Relaxed structures from a DFT study of these cases:
- a 2-atom Mo cluster on bare TiN(100)
- a single Mo adatom on bare TiN(100)
- a 3-atom Mo cluster on bare TiN(100)
- a 4-atom Mo cluster on bare TiN(100)
- a 5-atom Mo cluster on bare TiN(100)
- a 6-atom Mo cluster on bare TiN(100)

They can include metastable forms and reference structures, such as a clean host or a free molecule. Learned potentials proposed many of the starting structures, and made any amorphous part.

A slab (MoN52Ti52, net moment 0.9 μB), relaxed in r2SCAN+rVV10 with the first 52 atoms held:
105
Lattice="10.77 0 0 0 10.77 0 0 0 24.9" pbc="T T F"
N 0 0 2
Ti 2.071 0.414 2
N 4.142 0.828 2
Ti 6.214 1.243 2
N 8.285 1.657 2
Ti 10.356 2.071 2
N 1.657 2.485 2
Ti 3.728 2.9 2
N 5.799 3.314 2
Ti 7.87 3.728 2
N 9.942 4.142 2
Ti 1.243 4.556 2
N 3.314 4.971 2
Ti 5.385 5.385 2
N 7.456 5.799 2
Ti 9.527 6.214 2
N 0.828 6.628 2
Ti 2.9 7.042 2
N 4.971 7.456 2
Ti 7.042 7.87 2
N 9.113 8.285 2
Ti 0.414 8.699 2
N 2.485 9.113 2
Ti 4.556 9.527 2
N 6.628 9.942 2
Ti 8.699 10.356 2
Ti 0 0 4.112
N 2.071 0.414 4.112
Ti 4.142 0.828 4.112
N 6.214 1.243 4.112
Ti 8.285 1.657 4.112
N 10.356 2.071 4.112
Ti 1.657 2.485 4.112
N 3.728 2.9 4.112
Ti 5.799 3.314 4.112
N 7.87 3.728 4.112
Ti 9.942 4.142 4.112
N 1.243 4.556 4.112
Ti 3.314 4.971 4.112
N 5.385 5.385 4.112
Ti 7.456 5.799 4.112
N 9.527 6.214 4.112
Ti 0.828 6.628 4.112
N 2.9 7.042 4.112
Ti 4.971 7.456 4.112
N 7.042 7.87 4.112
Ti 9.113 8.285 4.112
N 0.414 8.699 4.112
Ti 2.485 9.113 4.112
N 4.556 9.527 4.112
Ti 6.628 9.942 4.112
N 8.699 10.356 4.112
N 0 0.001 6.24
Ti 2.071 0.412 6.223
N 4.144 0.829 6.24
Ti 6.223 1.256 6.226
Ti 10.343 2.081 6.227
N 1.656 2.484 6.24
Ti 3.73 2.9 6.217
Ti 1.24 4.556 6.217
N 3.315 4.972 6.24
Ti 5.398 5.376 6.227
Ti 9.518 6.2 6.227
N 0.827 6.628 6.24
Ti 2.9 7.044 6.223
N 4.971 7.455 6.24
Ti 7.043 7.868 6.217
N 9.114 8.284 6.24
Ti 0.416 8.698 6.223
N 2.485 9.113 6.235
Ti 4.555 9.528 6.223
N 6.626 9.942 6.24
Ti 8.698 10.358 6.217
N 8.286 1.654 6.26
N 5.796 3.313 6.26
Ti 7.87 3.728 6.296
N 9.945 4.143 6.26
N 7.455 5.802 6.26
Ti 4.137 0.816 8.233
Ti 1.663 2.477 8.233
N 7.87 3.728 8.246
Ti 3.308 4.979 8.233
Ti 0.834 6.64 8.233
Ti 4.959 7.461 8.233
Ti 9.121 8.291 8.233
Ti 2.485 9.113 8.233
Ti 6.62 9.935 8.233
Ti 0.012 10.765 8.233
Ti 8.294 1.612 8.338
Ti 5.754 3.304 8.338
Ti 9.987 4.152 8.338
Ti 7.447 5.844 8.338
N 2.071 0.412 8.39
N 6.196 1.215 8.359
N 10.383 2.054 8.359
N 3.726 2.898 8.4
N 1.245 4.558 8.4
N 5.358 5.402 8.359
N 9.545 6.241 8.359
N 2.9 7.045 8.39
N 7.04 7.873 8.4
N 0.417 8.698 8.39
N 4.554 9.528 8.39
N 8.701 10.353 8.4
Mo 7.87 3.729 10.154

A slab (MoN52Ti52, net moment 0.9 μB), relaxed in r2SCAN+rVV10 with the first 52 atoms held:
105
Lattice="10.77 0 0 0 10.77 0 0 0 24.9" pbc="T T F"
N 0 0 2
Ti 2.071 0.414 2
N 4.142 0.828 2
Ti 6.214 1.243 2
N 8.285 1.657 2
Ti 10.356 2.071 2
N 1.657 2.485 2
Ti 3.728 2.9 2
N 5.799 3.314 2
Ti 7.87 3.728 2
N 9.942 4.142 2
Ti 1.243 4.556 2
N 3.314 4.971 2
Ti 5.385 5.385 2
N 7.456 5.799 2
Ti 9.527 6.214 2
N 0.828 6.628 2
Ti 2.9 7.042 2
N 4.971 7.456 2
Ti 7.042 7.87 2
N 9.113 8.285 2
Ti 0.414 8.699 2
N 2.485 9.113 2
Ti 4.556 9.527 2
N 6.628 9.942 2
Ti 8.699 10.356 2
Ti 0 0 4.112
N 2.071 0.414 4.112
Ti 4.142 0.828 4.112
N 6.214 1.243 4.112
Ti 8.285 1.657 4.112
N 10.356 2.071 4.112
Ti 1.657 2.485 4.112
N 3.728 2.9 4.112
Ti 5.799 3.314 4.112
N 7.87 3.728 4.112
Ti 9.942 4.142 4.112
N 1.243 4.556 4.112
Ti 3.314 4.971 4.112
N 5.385 5.385 4.112
Ti 7.456 5.799 4.112
N 9.527 6.214 4.112
Ti 0.828 6.628 4.112
N 2.9 7.042 4.112
Ti 4.971 7.456 4.112
N 7.042 7.87 4.112
Ti 9.113 8.285 4.112
N 0.414 8.699 4.112
Ti 2.485 9.113 4.112
N 4.556 9.527 4.112
Ti 6.628 9.942 4.112
N 8.699 10.356 4.112
Ti 2.072 0.412 6.217
N 4.144 0.827 6.24
Ti 6.215 1.242 6.223
N 8.285 1.657 6.235
Ti 10.354 2.072 6.223
N 1.655 2.486 6.24
Ti 3.727 2.902 6.217
N 5.799 3.315 6.24
Ti 7.87 3.726 6.223
N 9.943 4.143 6.24
Ti 1.252 4.57 6.226
Ti 5.372 5.395 6.226
N 7.455 5.798 6.24
Ti 9.529 6.214 6.217
Ti 7.04 7.87 6.217
N 9.114 8.286 6.24
Ti 0.427 8.689 6.226
Ti 4.547 9.514 6.226
N 6.627 9.941 6.24
Ti 8.7 10.358 6.223
N 0 10.769 6.24
N 3.315 4.967 6.26
N 0.825 6.626 6.26
Ti 2.9 7.042 6.294
N 4.974 7.457 6.26
N 2.484 9.116 6.26
Ti 10.759 0.006 8.233
Ti 4.15 0.833 8.233
Ti 8.284 1.657 8.234
Ti 1.65 2.481 8.233
Ti 5.81 3.308 8.233
Ti 9.936 4.131 8.233
Ti 7.461 5.792 8.233
N 2.9 7.042 8.244
Ti 9.109 8.292 8.233
Ti 6.633 9.953 8.233
Ti 3.324 4.929 8.34
Ti 0.787 6.618 8.34
Ti 5.012 7.466 8.34
Ti 2.475 9.155 8.34
N 2.069 0.416 8.4
N 6.216 1.242 8.39
N 10.353 2.072 8.391
N 3.73 2.897 8.4
N 7.87 3.726 8.39
N 1.225 4.529 8.359
N 5.412 5.367 8.359
N 9.525 6.212 8.4
N 7.044 7.872 8.4
N 0.387 8.716 8.359
N 4.574 9.555 8.359
N 8.7 10.358 8.39
Mo 2.9 7.042 10.154

A slab (MoN52Ti52, net moment 0.7 μB), relaxed in RPBE with the first 52 atoms held:
105
Lattice="10.77 0 0 0 10.77 0 0 0 24.9" pbc="T T F"
N 0 0 2
Ti 2.071 0.414 2
N 4.142 0.828 2
Ti 6.214 1.243 2
N 8.285 1.657 2
Ti 10.356 2.071 2
N 1.657 2.485 2
Ti 3.728 2.9 2
N 5.799 3.314 2
Ti 7.87 3.728 2
N 9.942 4.142 2
Ti 1.243 4.556 2
N 3.314 4.971 2
Ti 5.385 5.385 2
N 7.456 5.799 2
Ti 9.527 6.214 2
N 0.828 6.628 2
Ti 2.9 7.042 2
N 4.971 7.456 2
Ti 7.042 7.87 2
N 9.113 8.285 2
Ti 0.414 8.699 2
N 2.485 9.113 2
Ti 4.556 9.527 2
N 6.628 9.942 2
Ti 8.699 10.356 2
Ti 0 0 4.112
N 2.071 0.414 4.112
Ti 4.142 0.828 4.112
N 6.214 1.243 4.112
Ti 8.285 1.657 4.112
N 10.356 2.071 4.112
Ti 1.657 2.485 4.112
N 3.728 2.9 4.112
Ti 5.799 3.314 4.112
N 7.87 3.728 4.112
Ti 9.942 4.142 4.112
N 1.243 4.556 4.112
Ti 3.314 4.971 4.112
N 5.385 5.385 4.112
Ti 7.456 5.799 4.112
N 9.527 6.214 4.112
Ti 0.828 6.628 4.112
N 2.9 7.042 4.112
Ti 4.971 7.456 4.112
N 7.042 7.87 4.112
Ti 9.113 8.285 4.112
N 0.414 8.699 4.112
Ti 2.485 9.113 4.112
N 4.556 9.527 4.112
Ti 6.628 9.942 4.112
N 8.699 10.356 4.112
N 0 0.001 6.278
Ti 2.071 0.413 6.267
N 4.144 0.828 6.278
Ti 6.222 1.255 6.276
N 8.286 1.653 6.304
Ti 10.344 2.08 6.276
N 1.656 2.484 6.278
Ti 3.731 2.9 6.26
N 5.796 3.313 6.304
N 9.945 4.144 6.303
Ti 1.24 4.556 6.26
N 3.314 4.972 6.278
Ti 5.397 5.376 6.276
N 7.455 5.803 6.303
Ti 9.519 6.201 6.276
N 0.827 6.628 6.278
Ti 2.9 7.044 6.267
N 4.971 7.455 6.278
Ti 7.043 7.868 6.26
N 9.114 8.284 6.278
Ti 0.416 8.699 6.267
N 2.485 9.113 6.273
Ti 4.555 9.527 6.267
N 6.626 9.942 6.278
Ti 8.698 10.359 6.26
Ti 7.87 3.728 6.353
Ti 4.136 0.815 8.3
Ti 1.663 2.477 8.299
N 7.87 3.728 8.317
Ti 3.308 4.98 8.299
Ti 0.835 6.641 8.3
Ti 4.957 7.462 8.3
Ti 9.122 8.291 8.299
Ti 2.485 9.113 8.299
Ti 6.619 9.935 8.299
Ti 0.013 10.764 8.3
N 6.194 1.211 8.444
Ti 8.294 1.617 8.419
N 10.387 2.051 8.444
Ti 5.759 3.305 8.419
Ti 9.982 4.152 8.419
N 5.354 5.405 8.444
Ti 7.447 5.84 8.419
N 9.547 6.245 8.444
N 2.071 0.412 8.48
N 3.726 2.898 8.491
N 1.245 4.558 8.491
N 2.9 7.044 8.48
N 7.04 7.872 8.491
N 0.417 8.698 8.48
N 4.554 9.528 8.48
N 8.7 10.354 8.491
Mo 7.87 3.728 10.227

A slab (MoN52Ti52), relaxed in PBEsol with the first 52 atoms held:
105
Lattice="10.77 0 0 0 10.77 0 0 0 24.9" pbc="T T F"
N 0 0 2
Ti 2.071 0.414 2
N 4.142 0.828 2
Ti 6.214 1.243 2
N 8.285 1.657 2
Ti 10.356 2.071 2
N 1.657 2.485 2
Ti 3.728 2.9 2
N 5.799 3.314 2
Ti 7.87 3.728 2
N 9.942 4.142 2
Ti 1.243 4.556 2
N 3.314 4.971 2
Ti 5.385 5.385 2
N 7.456 5.799 2
Ti 9.527 6.214 2
N 0.828 6.628 2
Ti 2.9 7.042 2
N 4.971 7.456 2
Ti 7.042 7.87 2
N 9.113 8.285 2
Ti 0.414 8.699 2
N 2.485 9.113 2
Ti 4.556 9.527 2
N 6.628 9.942 2
Ti 8.699 10.356 2
Ti 0 0 4.112
N 2.071 0.414 4.112
Ti 4.142 0.828 4.112
N 6.214 1.243 4.112
Ti 8.285 1.657 4.112
N 10.356 2.071 4.112
Ti 1.657 2.485 4.112
N 3.728 2.9 4.112
Ti 5.799 3.314 4.112
N 7.87 3.728 4.112
Ti 9.942 4.142 4.112
N 1.243 4.556 4.112
Ti 3.314 4.971 4.112
N 5.385 5.385 4.112
Ti 7.456 5.799 4.112
N 9.527 6.214 4.112
Ti 0.828 6.628 4.112
N 2.9 7.042 4.112
Ti 4.971 7.456 4.112
N 7.042 7.87 4.112
Ti 9.113 8.285 4.112
N 0.414 8.699 4.112
Ti 2.485 9.113 4.112
N 4.556 9.527 4.112
Ti 6.628 9.942 4.112
N 8.699 10.356 4.112
N 0 0.002 6.221
Ti 2.071 0.413 6.202
N 4.144 0.828 6.221
Ti 6.224 1.258 6.213
N 8.286 1.651 6.242
Ti 10.341 2.082 6.213
N 1.656 2.483 6.221
Ti 3.732 2.902 6.198
N 5.793 3.312 6.242
N 9.948 4.144 6.242
Ti 1.239 4.554 6.198
N 3.315 4.973 6.221
Ti 5.4 5.374 6.213
N 7.454 5.806 6.242
Ti 9.517 6.199 6.212
N 0.827 6.628 6.221
Ti 2.9 7.043 6.201
N 4.97 7.455 6.221
Ti 7.044 7.867 6.198
N 9.115 8.284 6.221
Ti 0.415 8.699 6.202
N 2.485 9.113 6.216
Ti 4.556 9.527 6.201
N 6.626 9.942 6.221
Ti 8.697 10.359 6.198
Ti 7.87 3.728 6.257
Ti 4.137 0.815 8.196
Ti 1.659 2.476 8.196
N 7.87 3.728 8.179
Ti 3.312 4.981 8.196
Ti 0.834 6.641 8.196
Ti 4.957 7.462 8.196
Ti 9.123 8.287 8.196
Ti 2.485 9.113 8.195
Ti 6.618 9.94 8.196
Ti 0.013 10.765 8.196
N 6.188 1.202 8.328
Ti 8.291 1.636 8.31
N 10.396 2.046 8.328
Ti 5.779 3.308 8.31
Ti 9.962 4.149 8.31
N 5.345 5.411 8.328
Ti 7.45 5.82 8.31
N 9.553 6.254 8.327
N 2.071 0.413 8.358
N 3.73 2.9 8.366
N 1.241 4.556 8.366
N 2.9 7.043 8.358
N 7.043 7.868 8.366
N 0.416 8.699 8.358
N 4.555 9.527 8.358
N 8.698 10.358 8.366
Mo 7.87 3.729 10.046

A slab (Mo2N52Ti52, net moment 0.8 μB), relaxed in r2SCAN+rVV10 with the first 52 atoms held:
106
Lattice="10.77 0 0 0 10.77 0 0 0 24.9" pbc="T T F"
N 0 0 2
Ti 2.071 0.414 2
N 4.142 0.828 2
Ti 6.214 1.243 2
N 8.285 1.657 2
Ti 10.356 2.071 2
N 1.657 2.485 2
Ti 3.728 2.9 2
N 5.799 3.314 2
Ti 7.87 3.728 2
N 9.942 4.142 2
Ti 1.243 4.556 2
N 3.314 4.971 2
Ti 5.385 5.385 2
N 7.456 5.799 2
Ti 9.527 6.214 2
N 0.828 6.628 2
Ti 2.9 7.042 2
N 4.971 7.456 2
Ti 7.042 7.87 2
N 9.113 8.285 2
Ti 0.414 8.699 2
N 2.485 9.113 2
Ti 4.556 9.527 2
N 6.628 9.942 2
Ti 8.699 10.356 2
Ti 0 0 4.112
N 2.071 0.414 4.112
Ti 4.142 0.828 4.112
N 6.214 1.243 4.112
Ti 8.285 1.657 4.112
N 10.356 2.071 4.112
Ti 1.657 2.485 4.112
N 3.728 2.9 4.112
Ti 5.799 3.314 4.112
N 7.87 3.728 4.112
Ti 9.942 4.142 4.112
N 1.243 4.556 4.112
Ti 3.314 4.971 4.112
N 5.385 5.385 4.112
Ti 7.456 5.799 4.112
N 9.527 6.214 4.112
Ti 0.828 6.628 4.112
N 2.9 7.042 4.112
Ti 4.971 7.456 4.112
N 7.042 7.87 4.112
Ti 9.113 8.285 4.112
N 0.414 8.699 4.112
Ti 2.485 9.113 4.112
N 4.556 9.527 4.112
Ti 6.628 9.942 4.112
N 8.699 10.356 4.112
Ti 2.077 0.404 6.212
N 4.147 0.831 6.235
Ti 6.221 1.258 6.231
Ti 10.348 2.072 6.217
N 1.664 2.48 6.235
Ti 3.74 2.895 6.214
Ti 1.236 4.565 6.217
N 3.314 4.971 6.236
Ti 5.392 5.376 6.217
Ti 2.888 7.047 6.214
N 4.963 7.461 6.235
Ti 7.05 7.869 6.217
Ti 0.406 8.683 6.231
N 2.481 9.111 6.235
Ti 4.551 9.538 6.212
N 6.626 9.946 6.239
Ti 8.699 10.356 6.22
N 0.001 10.766 6.239
N 8.289 1.659 6.26
N 5.804 3.319 6.26
Ti 7.878 3.74 6.296
N 9.944 4.138 6.25
N 7.454 5.803 6.25
Ti 9.52 6.201 6.295
N 0.823 6.623 6.26
N 9.109 8.282 6.26
Ti 0.014 0.001 8.233
Ti 4.149 0.823 8.232
Ti 1.692 2.466 8.227
Ti 3.314 4.971 8.229
Ti 4.935 7.475 8.227
Ti 2.478 9.119 8.232
Ti 6.614 9.941 8.233
Ti 8.287 1.608 8.282
Ti 5.761 3.306 8.282
N 7.878 3.737 8.334
Ti 10.051 4.064 8.325
Ti 7.347 5.878 8.325
N 9.52 6.205 8.334
Ti 0.867 6.636 8.282
Ti 9.11 8.334 8.282
N 2.08 0.405 8.381
N 6.211 1.243 8.389
N 10.401 2.041 8.363
N 3.736 2.895 8.393
N 1.282 4.528 8.363
N 5.346 5.414 8.363
N 2.892 7.046 8.393
N 6.996 7.9 8.363
N 0.416 8.699 8.389
N 4.548 9.536 8.381
N 8.699 10.356 8.409
Mo 8.115 4.092 10.331
Mo 9.282 5.851 10.331

A slab (Mo2N52Ti52, net moment 0.6 μB), relaxed in RPBE with the first 52 atoms held:
106
Lattice="10.77 0 0 0 10.77 0 0 0 24.9" pbc="T T F"
N 0 0 2
Ti 2.071 0.414 2
N 4.142 0.828 2
Ti 6.214 1.243 2
N 8.285 1.657 2
Ti 10.356 2.071 2
N 1.657 2.485 2
Ti 3.728 2.9 2
N 5.799 3.314 2
Ti 7.87 3.728 2
N 9.942 4.142 2
Ti 1.243 4.556 2
N 3.314 4.971 2
Ti 5.385 5.385 2
N 7.456 5.799 2
Ti 9.527 6.214 2
N 0.828 6.628 2
Ti 2.9 7.042 2
N 4.971 7.456 2
Ti 7.042 7.87 2
N 9.113 8.285 2
Ti 0.414 8.699 2
N 2.485 9.113 2
Ti 4.556 9.527 2
N 6.628 9.942 2
Ti 8.699 10.356 2
Ti 0 0 4.112
N 2.071 0.414 4.112
Ti 4.142 0.828 4.112
N 6.214 1.243 4.112
Ti 8.285 1.657 4.112
N 10.356 2.071 4.112
Ti 1.657 2.485 4.112
N 3.728 2.9 4.112
Ti 5.799 3.314 4.112
N 7.87 3.728 4.112
Ti 9.942 4.142 4.112
N 1.243 4.556 4.112
Ti 3.314 4.971 4.112
N 5.385 5.385 4.112
Ti 7.456 5.799 4.112
N 9.527 6.214 4.112
Ti 0.828 6.628 4.112
N 2.9 7.042 4.112
Ti 4.971 7.456 4.112
N 7.042 7.87 4.112
Ti 9.113 8.285 4.112
N 0.414 8.699 4.112
Ti 2.485 9.113 4.112
N 4.556 9.527 4.112
Ti 6.628 9.942 4.112
N 8.699 10.356 4.112
Ti 2.076 0.405 6.256
N 4.146 0.83 6.272
Ti 6.221 1.257 6.278
N 8.288 1.66 6.298
Ti 10.35 2.072 6.263
N 1.664 2.481 6.272
Ti 3.74 2.895 6.259
N 5.805 3.319 6.298
N 9.943 4.14 6.296
Ti 1.235 4.563 6.263
N 3.314 4.971 6.273
Ti 5.393 5.379 6.263
N 7.455 5.801 6.296
N 0.822 6.623 6.298
Ti 2.888 7.046 6.258
N 4.964 7.461 6.272
Ti 7.048 7.869 6.263
N 9.109 8.282 6.298
Ti 0.407 8.685 6.278
N 2.481 9.111 6.272
Ti 4.552 9.537 6.255
N 6.627 9.945 6.275
Ti 8.699 10.356 6.264
N 0.001 10.766 6.276
Ti 7.878 3.739 6.354
Ti 9.52 6.202 6.354
Ti 4.148 0.822 8.298
Ti 8.288 1.603 8.348
Ti 1.692 2.465 8.293
Ti 5.756 3.302 8.348
Ti 3.314 4.971 8.293
Ti 0.872 6.64 8.348
Ti 4.935 7.476 8.293
Ti 9.11 8.338 8.347
Ti 2.479 9.119 8.298
Ti 6.613 9.943 8.299
Ti 0.015 10.769 8.299
N 7.878 3.737 8.435
Ti 10.051 4.064 8.4
Ti 7.347 5.877 8.4
N 9.519 6.204 8.436
N 2.08 0.405 8.469
N 6.21 1.242 8.482
N 10.399 2.041 8.454
N 3.733 2.895 8.484
N 1.282 4.53 8.454
N 5.346 5.411 8.454
N 2.895 7.047 8.484
N 6.999 7.901 8.454
N 0.417 8.699 8.482
N 4.548 9.536 8.469
N 8.699 10.356 8.501
Mo 8.104 4.077 10.444
Mo 9.291 5.86 10.444

A slab (Mo2N52Ti52, net moment 0.5 μB), relaxed in PBEsol with the first 52 atoms held:
106
Lattice="10.77 0 0 0 10.77 0 0 0 24.9" pbc="T T F"
N 0 0 2
Ti 2.071 0.414 2
N 4.142 0.828 2
Ti 6.214 1.243 2
N 8.285 1.657 2
Ti 10.356 2.071 2
N 1.657 2.485 2
Ti 3.728 2.9 2
N 5.799 3.314 2
Ti 7.87 3.728 2
N 9.942 4.142 2
Ti 1.243 4.556 2
N 3.314 4.971 2
Ti 5.385 5.385 2
N 7.456 5.799 2
Ti 9.527 6.214 2
N 0.828 6.628 2
Ti 2.9 7.042 2
N 4.971 7.456 2
Ti 7.042 7.87 2
N 9.113 8.285 2
Ti 0.414 8.699 2
N 2.485 9.113 2
Ti 4.556 9.527 2
N 6.628 9.942 2
Ti 8.699 10.356 2
Ti 0 0 4.112
N 2.071 0.414 4.112
Ti 4.142 0.828 4.112
N 6.214 1.243 4.112
Ti 8.285 1.657 4.112
N 10.356 2.071 4.112
Ti 1.657 2.485 4.112
N 3.728 2.9 4.112
Ti 5.799 3.314 4.112
N 7.87 3.728 4.112
Ti 9.942 4.142 4.112
N 1.243 4.556 4.112
Ti 3.314 4.971 4.112
N 5.385 5.385 4.112
Ti 7.456 5.799 4.112
N 9.527 6.214 4.112
Ti 0.828 6.628 4.112
N 2.9 7.042 4.112
Ti 4.971 7.456 4.112
N 7.042 7.87 4.112
Ti 9.113 8.285 4.112
N 0.414 8.699 4.112
Ti 2.485 9.113 4.112
N 4.556 9.527 4.112
Ti 6.628 9.942 4.112
N 8.699 10.356 4.112
Ti 2.077 0.404 6.192
N 4.147 0.83 6.215
Ti 6.221 1.258 6.21
N 8.288 1.658 6.236
Ti 10.347 2.072 6.198
N 1.665 2.48 6.215
Ti 3.742 2.896 6.195
N 5.804 3.318 6.236
N 9.945 4.138 6.232
Ti 1.235 4.565 6.198
N 3.314 4.971 6.216
Ti 5.393 5.377 6.199
N 7.452 5.803 6.232
N 0.824 6.623 6.236
Ti 2.886 7.046 6.195
N 4.963 7.461 6.215
Ti 7.05 7.869 6.198
N 9.11 8.283 6.236
Ti 0.407 8.684 6.21
N 2.481 9.111 6.215
Ti 4.551 9.538 6.192
N 6.626 9.946 6.218
Ti 8.699 10.356 6.2
N 0.002 10.766 6.218
Ti 7.878 3.741 6.275
Ti 9.52 6.201 6.275
Ti 0.015 0.001 8.196
Ti 4.149 0.822 8.195
Ti 8.287 1.601 8.236
Ti 1.693 2.466 8.191
Ti 5.754 3.302 8.237
Ti 3.314 4.971 8.192
Ti 0.873 6.64 8.237
Ti 4.935 7.476 8.191
Ti 9.11 8.341 8.236
Ti 2.479 9.12 8.195
Ti 6.612 9.94 8.196
N 2.08 0.405 8.349
N 10.402 2.039 8.339
N 7.88 3.739 8.311
Ti 10.059 4.059 8.282
N 1.284 4.528 8.339
N 5.344 5.414 8.339
Ti 7.339 5.883 8.283
N 9.518 6.202 8.311
N 6.996 7.902 8.338
N 4.547 9.537 8.349
N 6.211 1.243 8.362
N 3.734 2.894 8.361
N 2.894 7.048 8.361
N 0.416 8.698 8.362
N 8.699 10.356 8.376
Mo 8.108 4.082 10.259
Mo 9.291 5.862 10.259

A slab (Mo3N52Ti52, net moment 2 μB), relaxed in r2SCAN+rVV10 with the first 52 atoms held:
107
Lattice="10.77 0 0 0 10.77 0 0 0 24.9" pbc="T T F"
N 0 0 2
Ti 2.071 0.414 2
N 4.142 0.828 2
Ti 6.214 1.243 2
N 8.285 1.657 2
Ti 10.356 2.071 2
N 1.657 2.485 2
Ti 3.728 2.9 2
N 5.799 3.314 2
Ti 7.87 3.728 2
N 9.942 4.142 2
Ti 1.243 4.556 2
N 3.314 4.971 2
Ti 5.385 5.385 2
N 7.456 5.799 2
Ti 9.527 6.214 2
N 0.828 6.628 2
Ti 2.9 7.042 2
N 4.971 7.456 2
Ti 7.042 7.87 2
N 9.113 8.285 2
Ti 0.414 8.699 2
N 2.485 9.113 2
Ti 4.556 9.527 2
N 6.628 9.942 2
Ti 8.699 10.356 2
Ti 0 0 4.112
N 2.071 0.414 4.112
Ti 4.142 0.828 4.112
N 6.214 1.243 4.112
Ti 8.285 1.657 4.112
N 10.356 2.071 4.112
Ti 1.657 2.485 4.112
N 3.728 2.9 4.112
Ti 5.799 3.314 4.112
N 7.87 3.728 4.112
Ti 9.942 4.142 4.112
N 1.243 4.556 4.112
Ti 3.314 4.971 4.112
N 5.385 5.385 4.112
Ti 7.456 5.799 4.112
N 9.527 6.214 4.112
Ti 0.828 6.628 4.112
N 2.9 7.042 4.112
Ti 4.971 7.456 4.112
N 7.042 7.87 4.112
Ti 9.113 8.285 4.112
N 0.414 8.699 4.112
Ti 2.485 9.113 4.112
N 4.556 9.527 4.112
Ti 6.628 9.942 4.112
N 8.699 10.356 4.112
Ti 2.078 0.416 6.213
N 4.145 0.833 6.235
Ti 6.211 1.254 6.224
Ti 10.356 2.076 6.191
Ti 3.729 2.905 6.226
N 9.941 4.137 6.215
Ti 5.385 5.379 6.223
Ti 2.892 7.04 6.22
N 4.968 7.46 6.237
Ti 7.052 7.868 6.218
N 9.112 8.287 6.243
Ti 0.408 8.683 6.213
N 2.488 9.116 6.233
Ti 4.562 9.536 6.21
N 6.627 9.945 6.235
Ti 8.695 10.35 6.221
N 0.002 10.766 6.233
N 8.282 1.656 6.254
N 1.661 2.486 6.252
N 5.799 3.318 6.263
Ti 7.869 3.739 6.296
Ti 1.239 4.566 6.295
N 3.311 4.974 6.261
N 7.45 5.801 6.266
Ti 9.528 6.213 6.271
N 0.831 6.628 6.267
Ti 0.012 0.001 8.224
Ti 4.151 0.828 8.235
Ti 4.944 7.484 8.232
Ti 2.496 9.143 8.23
Ti 6.609 9.946 8.233
Ti 8.286 1.587 8.277
N 10.372 2.006 8.303
Ti 1.685 2.427 8.273
Ti 5.756 3.29 8.286
Ti 9.965 4.013 8.301
Ti 3.361 4.981 8.281
Ti 7.345 5.859 8.341
N 9.518 6.246 8.288
Ti 0.907 6.716 8.345
Ti 9.099 8.364 8.258
N 2.079 0.41 8.391
N 6.206 1.238 8.388
N 3.732 2.895 8.4
N 7.864 3.733 8.369
N 1.244 4.561 8.37
N 5.362 5.405 8.396
N 2.911 7.074 8.384
N 7.023 7.888 8.382
N 0.428 8.712 8.378
N 4.557 9.54 8.38
N 8.696 10.358 8.407
Mo 8.385 3.981 10.317
Mo 0.665 4.596 10.319
Mo 9.579 5.934 10.271

A slab (Mo3N52Ti52, net moment 1 μB), relaxed in RPBE with the first 52 atoms held:
107
Lattice="10.77 0 0 0 10.77 0 0 0 24.9" pbc="T T F"
N 0 0 2
Ti 2.071 0.414 2
N 4.142 0.828 2
Ti 6.214 1.243 2
N 8.285 1.657 2
Ti 10.356 2.071 2
N 1.657 2.485 2
Ti 3.728 2.9 2
N 5.799 3.314 2
Ti 7.87 3.728 2
N 9.942 4.142 2
Ti 1.243 4.556 2
N 3.314 4.971 2
Ti 5.385 5.385 2
N 7.456 5.799 2
Ti 9.527 6.214 2
N 0.828 6.628 2
Ti 2.9 7.042 2
N 4.971 7.456 2
Ti 7.042 7.87 2
N 9.113 8.285 2
Ti 0.414 8.699 2
N 2.485 9.113 2
Ti 4.556 9.527 2
N 6.628 9.942 2
Ti 8.699 10.356 2
Ti 0 0 4.112
N 2.071 0.414 4.112
Ti 4.142 0.828 4.112
N 6.214 1.243 4.112
Ti 8.285 1.657 4.112
N 10.356 2.071 4.112
Ti 1.657 2.485 4.112
N 3.728 2.9 4.112
Ti 5.799 3.314 4.112
N 7.87 3.728 4.112
Ti 9.942 4.142 4.112
N 1.243 4.556 4.112
Ti 3.314 4.971 4.112
N 5.385 5.385 4.112
Ti 7.456 5.799 4.112
N 9.527 6.214 4.112
Ti 0.828 6.628 4.112
N 2.9 7.042 4.112
Ti 4.971 7.456 4.112
N 7.042 7.87 4.112
Ti 9.113 8.285 4.112
N 0.414 8.699 4.112
Ti 2.485 9.113 4.112
N 4.556 9.527 4.112
Ti 6.628 9.942 4.112
N 8.699 10.356 4.112
Ti 10.355 2.08 6.237
Ti 2.078 0.415 6.257
N 4.145 0.832 6.272
Ti 6.211 1.253 6.268
N 8.282 1.658 6.293
N 1.66 2.488 6.291
Ti 3.729 2.904 6.27
N 5.799 3.318 6.3
N 9.941 4.137 6.261
N 3.311 4.974 6.298
Ti 5.385 5.381 6.27
N 7.452 5.801 6.312
Ti 9.528 6.211 6.324
N 0.831 6.626 6.313
Ti 2.893 7.042 6.267
N 4.968 7.46 6.274
Ti 7.05 7.867 6.262
N 9.113 8.287 6.278
Ti 0.411 8.683 6.255
N 2.488 9.116 6.27
Ti 4.561 9.535 6.254
N 6.627 9.945 6.27
Ti 8.695 10.351 6.266
N 0.002 10.767 6.268
Ti 7.868 3.739 6.35
Ti 1.24 4.567 6.35
Ti 0.011 0 8.286
Ti 4.15 0.828 8.3
Ti 8.283 1.589 8.34
Ti 1.686 2.427 8.335
Ti 5.75 3.288 8.347
Ti 3.365 4.981 8.342
Ti 4.947 7.485 8.299
Ti 9.099 8.367 8.315
Ti 2.496 9.142 8.296
Ti 6.61 9.949 8.297
N 10.371 2.007 8.394
Ti 9.964 4.018 8.378
Ti 7.348 5.858 8.419
N 9.519 6.247 8.377
Ti 0.907 6.715 8.423
N 2.079 0.409 8.479
N 6.204 1.238 8.481
N 3.73 2.894 8.493
N 7.862 3.734 8.474
N 1.244 4.562 8.476
N 5.364 5.403 8.492
N 2.915 7.073 8.48
N 7.025 7.891 8.473
N 0.427 8.713 8.47
N 4.558 9.54 8.467
N 8.696 10.359 8.496
Mo 8.382 3.985 10.435
Mo 0.666 4.599 10.438
Mo 9.576 5.957 10.379
